Relaxed structures: Pa-3 FeS2(100) on Fm-3m MgS(100)

1 cell of FeS2(100) on 2 of MgS(100), with [001] along [001]; the film is strained by −3.9% and −3.9% in the plane and +1.0% along its normal. The learned potential PET-MAD placed the film on the substrate, for up to three pairs of terminations. DFT then relaxed up to 6 Å on each side of the interface, with the rest of the substrate held and the rest of the film rigid, and the same atoms of each slab alone.

The interface (18 Fe, 14 Mg and 50 S atoms), relaxed in r2SCAN+rVV10:
82
Lattice="3.6629 3.6629 0 -3.6629 3.6629 0 0 0 56" pbc="T T F"
S -1.833 5.491 7.571
S 1.83 5.491 7.571
Mg -0.003 3.662 7.755
Mg 3.66 3.662 7.755
Mg 1.831 1.831 10.183
Mg 1.831 5.494 10.183
S -0.001 3.66 10.262
S -0.001 7.323 10.262
Mg 0 0 12.826
S -1.831 1.832 12.826
S 1.831 1.831 12.826
Mg 0 3.663 12.826
S 0 0 15.416
Mg -1.831 1.831 15.416
Mg 1.831 1.831 15.416
S 0 3.663 15.416
Mg 0 0 18.006
S -1.831 1.831 18.006
S 1.831 1.831 18.006
Mg 0 3.663 18.006
S -0.011 0.018 20.583
Mg -1.844 1.849 20.632
S 0.016 3.654 20.583
Mg -1.815 5.484 20.632
Mg 0.002 3.655 23.108
Mg 3.653 3.667 23.108
S -1.868 1.902 23.264
S -1.763 5.46 23.265
S -0.24 0.58 25.529
S 0.576 3.427 25.529
Fe 1.54 1.572 26.16
Fe 1.567 5.207 26.16
S -1.125 3.402 26.728
S -0.265 6.205 26.728
S 0.734 1.582 28.18
S 1.577 4.401 28.179
Fe -0.252 3.419 28.822
Fe 3.415 3.416 28.822
S -2.078 2.433 29.462
S -1.235 5.254 29.463
S -0.242 0.603 30.895
S 0.598 3.424 30.891
Fe 1.584 1.59 31.533
Fe 1.585 5.253 31.53
S -1.092 3.42 32.169
S -0.251 6.238 32.172
S 0.739 1.589 33.614
S 1.58 4.407 33.612
Fe -0.247 3.422 34.251
Fe 3.416 3.42 34.253
S -2.073 2.434 34.889
S -1.234 5.254 34.892
S -0.242 0.603 36.336
S 0.598 3.424 36.332
Fe 1.584 1.59 36.974
Fe 1.585 5.253 36.971
S -1.092 3.42 37.61
S -0.251 6.238 37.613
S 0.739 1.589 39.055
S 1.58 4.407 39.053
Fe -0.247 3.422 39.691
Fe 3.416 3.42 39.694
S -2.073 2.434 40.33
S -1.234 5.254 40.333
S -0.242 0.603 41.777
S 0.598 3.424 41.773
Fe 1.584 1.59 42.414
Fe 1.585 5.253 42.411
S -1.092 3.42 43.051
S -0.251 6.238 43.054
S 0.736 1.588 44.485
S 1.586 4.404 44.484
Fe -0.251 3.427 45.117
Fe -0.239 7.075 45.118
S -2.064 2.442 45.767
S -1.225 5.263 45.765
S -0.209 0.641 47.255
S 0.635 3.456 47.253
Fe -1.999 5.276 47.712
Fe 1.609 5.328 47.713
S -1.063 3.426 48.495
S -0.24 6.269 48.496

The strained slab of Pa-3 FeS2(100) alone (18 Fe and 36 S atoms), relaxed in r2SCAN+rVV10:
54
Lattice="3.6629 3.6629 0 -3.6629 3.6629 0 0 0 38.4" pbc="T T F"
S -0.218 0.599 7.654
S 0.587 3.458 7.653
Fe 1.54 1.578 8.428
Fe 1.566 5.216 8.428
S -1.1 3.406 8.941
S -0.27 6.238 8.942
S 0.742 1.597 10.406
S 1.585 4.417 10.406
Fe -0.235 3.437 11.043
Fe 3.425 3.441 11.044
S -2.067 2.454 11.691
S -1.221 5.272 11.692
S -0.23 0.622 13.124
S 0.609 3.442 13.12
Fe 1.596 1.609 13.761
Fe 1.596 5.272 13.758
S -1.08 3.439 14.398
S -0.239 6.257 14.401
S 0.751 1.607 15.843
S 1.592 4.426 15.841
Fe -0.235 3.441 16.48
Fe 3.428 3.439 16.482
S -2.062 2.453 17.118
S -1.222 5.273 17.12
S -0.23 0.622 18.565
S 0.609 3.442 18.561
Fe 1.596 1.609 19.202
Fe 1.596 5.272 19.199
S -1.08 3.439 19.839
S -0.239 6.257 19.842
S 0.751 1.607 21.284
S 1.592 4.426 21.282
Fe -0.235 3.441 21.92
Fe 3.428 3.439 21.923
S -2.062 2.453 22.559
S -1.222 5.273 22.561
S -0.23 0.622 24.006
S 0.609 3.442 24.002
Fe 1.596 1.609 24.643
Fe 1.596 5.272 24.64
S -1.08 3.439 25.28
S -0.239 6.257 25.283
S 0.747 1.607 26.714
S 1.597 4.423 26.713
Fe -0.24 3.446 27.346
Fe -0.228 7.094 27.347
S -2.053 2.461 27.996
S -1.214 5.282 27.994
S -0.198 0.66 29.484
S 0.647 3.475 29.482
Fe -1.987 5.295 29.941
Fe 1.62 5.347 29.942
S -1.051 3.445 30.724
S -0.228 6.288 30.725
